Relaxed structures from a DFT study of these cases:
- the etch step (*Ge)2(*GeH)SiH + H2O2(g) → (*Ge)2SiH(OH) + *GeH(OH) (H2O2 breaking the Si-Ge dimer bond) on Si0.5Ge0.5(100)-(2×1), with one H on each dimer atom
- the etch step H2O2(g) → H2O (near the surface, with no covalent bond to it) + O (on its neighbour Ge and the site's own Si), with the surface's Ge-Si parted (the first reaction of H2O2 near the Si-Ge dimer bond of (*Ge)2(*GeH)SiH) on Si0.5Ge0.5(100)-(2×1), with one H on each dimer atom

They can include metastable forms and reference structures, such as a clean host or a free molecule. Learned potentials proposed many of the starting structures, and made any amorphous part.

A slab (Ge28H26O2Si28), relaxed in r2SCAN+rVV10 with the first 32 atoms held:
84
Lattice="11.0667 0 0 0 11.0667 0 0 0 25" pbc="T T F"
H 3.598 0.842 6.015
H 9.121 0.841 6.005
H 4.704 1.916 6.021
H 10.257 1.954 6.036
H 0.807 3.582 6.037
H 6.372 3.599 6.016
H 1.93 4.685 6.029
H 7.483 4.721 6.046
H 9.133 6.326 6.044
H 3.584 6.371 6
H 4.724 7.489 6.036
H 10.237 7.505 6.044
H 0.831 9.102 6.049
H 6.342 9.119 6.042
H 1.928 10.234 6.016
H 7.467 10.225 6.018
Ge 2.767 0 6.959
Ge 8.3 0 6.959
Si 0 2.767 6.959
Ge 5.533 2.767 6.959
Ge 2.767 5.533 6.959
Si 8.3 5.533 6.959
Si 0 8.3 6.959
Si 5.533 8.3 6.959
Si 1.383 1.383 8.343
Ge 6.917 1.383 8.343
Si 4.15 4.15 8.343
Ge 9.683 4.15 8.343
Si 1.383 6.917 8.343
Si 6.917 6.917 8.343
Ge 4.15 9.683 8.343
Ge 9.683 9.683 8.343
Si 2.724 2.808 9.674
Si 0.05 5.514 9.703
Ge 5.532 5.534 9.721
Ge 2.753 8.278 9.742
Si 8.259 8.303 9.688
Si 5.551 11.047 9.714
Ge 11.065 0.045 9.76
Ge 8.333 2.739 9.786
Ge 4.119 1.384 10.982
Ge 9.667 6.902 10.988
Si 1.367 4.13 11.136
Si 6.932 4.162 11.056
Si 1.394 9.7 11.058
Si 9.715 1.397 11.229
Ge 4.16 6.919 11.222
Ge 6.908 9.666 11.169
Ge 5.535 2.775 12.362
Si 8.279 5.541 12.352
Ge 11.055 8.323 12.371
Si 2.771 11.056 12.351
Si 0.036 2.765 12.577
Ge 2.726 5.495 12.62
Si 5.536 8.307 12.638
Ge 8.341 11.059 12.638
Si 1.46 1.288 13.814
Ge 9.633 4.241 13.847
Si 6.983 6.832 13.836
Si 4.081 9.775 13.834
Ge 6.828 1.439 13.931
Ge 4.225 4.075 13.945
Ge 1.287 6.989 13.943
Si 9.78 9.608 13.92
Si 4.994 0.455 15.107
Ge 3.258 2.176 15.141
Si 6.064 5.074 15.111
Si 10.525 6.042 15.144
Ge 8.795 7.771 15.109
Ge 2.278 8.875 15.135
Si 0.522 10.588 15.062
Ge 7.779 3.325 15.155
H 0.179 11.056 16.445
H 5.344 0.041 16.498
H 5.722 5.49 16.503
H 10.843 5.621 16.537
H 8.335 8.138 16.536
H 2.827 2.515 16.577
H 8.188 2.984 16.598
H 2.692 8.553 16.576
O 11.055 8.348 17.512
H 10.135 8.329 17.813
H 0.688 10.033 17.973
O 0.585 9.225 18.501

A slab (Ge28H26O2Si28), relaxed in r2SCAN+rVV10 with the first 32 atoms held:
84
Lattice="11.0667 0 0 0 11.0667 0 0 0 25" pbc="T T F"
H 3.598 0.842 6.015
H 9.121 0.841 6.005
H 4.704 1.916 6.021
H 10.257 1.954 6.036
H 0.807 3.582 6.037
H 6.372 3.599 6.016
H 1.93 4.685 6.029
H 7.483 4.721 6.046
H 9.133 6.326 6.044
H 3.584 6.371 6
H 4.724 7.489 6.036
H 10.237 7.505 6.044
H 0.831 9.102 6.049
H 6.342 9.119 6.042
H 1.928 10.234 6.016
H 7.467 10.225 6.018
Ge 2.767 0 6.959
Ge 8.3 0 6.959
Si 0 2.767 6.959
Ge 5.533 2.767 6.959
Ge 2.767 5.533 6.959
Si 8.3 5.533 6.959
Si 0 8.3 6.959
Si 5.533 8.3 6.959
Si 1.383 1.383 8.343
Ge 6.917 1.383 8.343
Si 4.15 4.15 8.343
Ge 9.683 4.15 8.343
Si 1.383 6.917 8.343
Si 6.917 6.917 8.343
Ge 4.15 9.683 8.343
Ge 9.683 9.683 8.343
Si 2.723 2.809 9.678
Si 0.049 5.513 9.706
Ge 5.532 5.53 9.72
Ge 2.75 8.277 9.74
Si 8.259 8.302 9.688
Si 5.55 11.045 9.712
Ge 0.001 0.048 9.759
Ge 8.336 2.744 9.785
Ge 4.116 1.38 10.981
Ge 9.664 6.9 10.99
Si 1.366 4.13 11.145
Si 6.938 4.166 11.059
Si 1.393 9.699 11.055
Si 9.731 1.414 11.227
Ge 4.151 6.909 11.217
Ge 6.907 9.666 11.165
Ge 5.541 2.767 12.353
Si 8.278 5.544 12.364
Ge 11.051 8.327 12.364
Si 2.77 11.05 12.353
Ge 8.358 0.004 12.608
Si 0.042 2.779 12.608
Ge 2.713 5.495 12.639
Si 5.527 8.291 12.619
Si 1.475 1.275 13.838
Si 6.97 6.843 13.83
Si 4.081 9.748 13.817
Ge 6.86 1.439 13.906
Ge 9.63 4.269 13.886
Si 9.777 9.629 13.893
Ge 4.243 4.054 13.952
Ge 1.254 7 13.959
H 1.738 4.168 14.984
Si 5.07 0.388 15.069
Ge 3.345 2.084 15.137
Si 6.067 5.077 15.114
Ge 8.753 7.832 15.086
Ge 2.268 8.878 15.132
Si 0.508 10.588 15.077
Ge 7.776 3.322 15.164
Si 10.466 6.11 15.184
O 1.279 4.199 15.845
H 5.71 5.484 16.506
H 8.306 8.227 16.502
H 0.157 11.004 16.467
H 5.419 11.046 16.462
H 3.006 2.359 16.617
H 8.166 2.964 16.607
O 2.192 5.012 16.615
H 10.659 5.861 16.634
H 2.678 8.548 16.575
H 2.703 4.323 17.072

A slab (Ge28H26O2Si28), relaxed in r2SCAN+rVV10 with the first 32 atoms held:
84
Lattice="11.0667 0 0 0 11.0667 0 0 0 25" pbc="T T F"
H 3.598 0.842 6.015
H 9.121 0.841 6.005
H 4.704 1.916 6.021
H 10.257 1.954 6.036
H 0.807 3.582 6.037
H 6.372 3.599 6.016
H 1.93 4.685 6.029
H 7.483 4.721 6.046
H 9.133 6.326 6.044
H 3.584 6.371 6
H 4.724 7.489 6.036
H 10.237 7.505 6.044
H 0.831 9.102 6.049
H 6.342 9.119 6.042
H 1.928 10.234 6.016
H 7.467 10.225 6.018
Ge 2.767 0 6.959
Ge 8.3 0 6.959
Si 0 2.767 6.959
Ge 5.533 2.767 6.959
Ge 2.767 5.533 6.959
Si 8.3 5.533 6.959
Si 0 8.3 6.959
Si 5.533 8.3 6.959
Si 1.383 1.383 8.343
Ge 6.917 1.383 8.343
Si 4.15 4.15 8.343
Ge 9.683 4.15 8.343
Si 1.383 6.917 8.343
Si 6.917 6.917 8.343
Ge 4.15 9.683 8.343
Ge 9.683 9.683 8.343
Si 2.724 2.808 9.674
Si 0.05 5.513 9.703
Ge 5.532 5.534 9.721
Ge 2.752 8.279 9.742
Si 8.26 8.303 9.688
Si 5.551 11.046 9.714
Ge 11.064 0.044 9.761
Ge 8.333 2.739 9.786
Ge 4.119 1.386 10.981
Ge 9.666 6.901 10.988
Si 1.366 4.128 11.135
Si 6.934 4.164 11.056
Si 1.394 9.7 11.059
Si 9.715 1.397 11.23
Ge 4.16 6.92 11.221
Ge 6.91 9.667 11.168
Ge 5.538 2.774 12.36
Si 8.279 5.543 12.355
Ge 11.054 8.322 12.372
Si 2.768 11.061 12.351
Si 0.034 2.767 12.579
Ge 2.727 5.493 12.617
Si 5.541 8.304 12.635
Ge 8.343 11.056 12.641
Si 1.458 1.291 13.819
Ge 9.634 4.244 13.848
Si 6.991 6.84 13.841
Si 4.089 9.781 13.824
Ge 6.83 1.44 13.931
Ge 4.229 4.076 13.941
Ge 1.277 6.974 13.942
Si 9.778 9.6 13.924
Si 4.993 0.46 15.107
Ge 3.259 2.182 15.141
Si 6.065 5.077 15.108
Ge 8.794 7.773 15.133
Ge 2.268 8.884 15.099
Si 0.512 10.594 15.07
Ge 7.779 3.327 15.155
Si 10.516 6.042 15.157
H 5.341 0.04 16.497
H 5.717 5.489 16.5
H 10.856 5.608 16.539
H 8.339 8.151 16.549
H 2.734 8.571 16.542
H 0.184 11.017 16.466
H 2.836 2.534 16.576
H 8.186 2.984 16.598
O 11.031 8.183 17.544
H 1.772 7.739 17.82
H 10.88 9.01 18.023
O 0.985 7.565 18.364

A slab (Ge28H26O2Si28), relaxed in r2SCAN+rVV10 with the first 32 atoms held:
84
Lattice="11.0667 0 0 0 11.0667 0 0 0 25" pbc="T T F"
H 3.598 0.842 6.015
H 9.121 0.841 6.005
H 4.704 1.916 6.021
H 10.257 1.954 6.036
H 0.807 3.582 6.037
H 6.372 3.599 6.016
H 1.93 4.685 6.029
H 7.483 4.721 6.046
H 9.133 6.326 6.044
H 3.584 6.371 6
H 4.724 7.489 6.036
H 10.237 7.505 6.044
H 0.831 9.102 6.049
H 6.342 9.119 6.042
H 1.928 10.234 6.016
H 7.467 10.225 6.018
Ge 2.767 0 6.959
Ge 8.3 0 6.959
Si 0 2.767 6.959
Ge 5.533 2.767 6.959
Ge 2.767 5.533 6.959
Si 8.3 5.533 6.959
Si 0 8.3 6.959
Si 5.533 8.3 6.959
Si 1.383 1.383 8.343
Ge 6.917 1.383 8.343
Si 4.15 4.15 8.343
Ge 9.683 4.15 8.343
Si 1.383 6.917 8.343
Si 6.917 6.917 8.343
Ge 4.15 9.683 8.343
Ge 9.683 9.683 8.343
Si 2.724 2.807 9.674
Si 0.054 5.509 9.705
Ge 5.554 5.526 9.722
Ge 2.733 8.287 9.74
Si 8.256 8.305 9.689
Si 5.548 11.048 9.713
Ge 0.006 0.024 9.76
Ge 8.325 2.761 9.785
Ge 4.116 1.384 10.984
Ge 9.664 6.899 10.983
Si 1.372 4.125 11.138
Si 6.961 4.19 11.106
Si 1.367 9.672 11.102
Si 9.72 1.404 11.179
Ge 4.155 6.916 11.172
Ge 6.903 9.669 11.168
Ge 5.538 2.781 12.362
Si 8.333 5.578 12.425
Ge 11.013 8.272 12.434
Si 2.762 11.051 12.355
Si 0.024 2.74 12.548
Ge 8.346 0.036 12.593
Ge 2.747 5.511 12.588
Si 5.497 8.297 12.6
Si 1.457 1.291 13.811
Si 6.928 6.848 13.836
Si 4.075 9.772 13.832
Ge 6.833 1.447 13.925
Ge 4.227 4.085 13.934
Ge 9.678 4.211 13.873
Si 9.771 9.677 13.902
Ge 1.303 6.948 13.96
Si 4.994 0.46 15.092
Ge 3.263 2.181 15.127
Si 6.062 5.068 15.128
Ge 8.12 8.465 15.142
Ge 2.268 8.869 15.127
Si 0.523 10.601 15.08
Ge 7.788 3.324 15.162
Si 0.155 5.346 15.312
H 1.188 4.323 15.638
H 7.099 9.49 15.683
H 5.331 0.062 16.49
H 5.711 5.479 16.518
H 0.174 11.014 16.472
H 2.846 2.51 16.567
H 8.17 2.969 16.608
H 2.673 8.559 16.577
O 10.626 5.849 16.737
H 9.917 6.535 16.737
O 8.74 7.671 16.667
H 8.774 8.295 17.398

A slab (Ge28H26O2Si28), relaxed in r2SCAN+rVV10 with the first 32 atoms held:
84
Lattice="11.0667 0 0 0 11.0667 0 0 0 25" pbc="T T F"
H 3.598 0.842 6.015
H 9.121 0.841 6.005
H 4.704 1.916 6.021
H 10.257 1.954 6.036
H 0.807 3.582 6.037
H 6.372 3.599 6.016
H 1.93 4.685 6.029
H 7.483 4.721 6.046
H 9.133 6.326 6.044
H 3.584 6.371 6
H 4.724 7.489 6.036
H 10.237 7.505 6.044
H 0.831 9.102 6.049
H 6.342 9.119 6.042
H 1.928 10.234 6.016
H 7.467 10.225 6.018
Ge 2.767 0 6.959
Ge 8.3 0 6.959
Si 0 2.767 6.959
Ge 5.533 2.767 6.959
Ge 2.767 5.533 6.959
Si 8.3 5.533 6.959
Si 0 8.3 6.959
Si 5.533 8.3 6.959
Si 1.383 1.383 8.343
Ge 6.917 1.383 8.343
Si 4.15 4.15 8.343
Ge 9.683 4.15 8.343
Si 1.383 6.917 8.343
Si 6.917 6.917 8.343
Ge 4.15 9.683 8.343
Ge 9.683 9.683 8.343
Si 2.726 2.805 9.673
Si 0.053 5.51 9.704
Ge 5.553 5.526 9.722
Ge 2.732 8.287 9.74
Si 8.255 8.306 9.69
Si 5.55 11.046 9.714
Ge 0.005 0.025 9.759
Ge 8.325 2.762 9.786
Ge 4.118 1.382 10.984
Ge 9.664 6.9 10.984
Si 1.372 4.125 11.134
Si 6.961 4.191 11.106
Si 1.366 9.673 11.102
Si 9.715 1.399 11.179
Ge 4.161 6.922 11.17
Ge 6.904 9.669 11.174
Ge 5.541 2.779 12.362
Si 8.321 5.59 12.425
Ge 11 8.286 12.434
Si 2.764 11.049 12.355
Si 0.029 2.732 12.541
Ge 8.354 0.027 12.601
Ge 2.759 5.506 12.579
Si 5.505 8.291 12.607
Si 1.457 1.285 13.812
Si 4.08 9.771 13.831
Ge 6.833 1.441 13.924
Ge 4.232 4.084 13.934
Ge 9.655 4.19 13.851
Si 6.945 6.867 13.858
Ge 1.32 6.965 13.932
Si 9.755 9.662 13.928
Si 4.994 0.46 15.097
Ge 3.263 2.18 15.122
Si 6.062 5.078 15.123
Ge 2.266 8.88 15.128
Si 0.512 10.602 15.082
Ge 7.775 3.321 15.168
Si 0.16 5.336 15.221
Ge 8.112 8.478 15.224
H 1.195 4.339 15.629
H 7.054 9.53 15.606
H 5.325 0.067 16.496
H 5.709 5.471 16.518
H 0.185 11.019 16.476
H 2.843 2.514 16.562
H 8.179 2.971 16.609
O 10.499 5.878 16.622
H 2.668 8.545 16.575
H 9.26 7.159 16.749
O 8.625 7.89 16.821
H 11.054 5.92 17.405
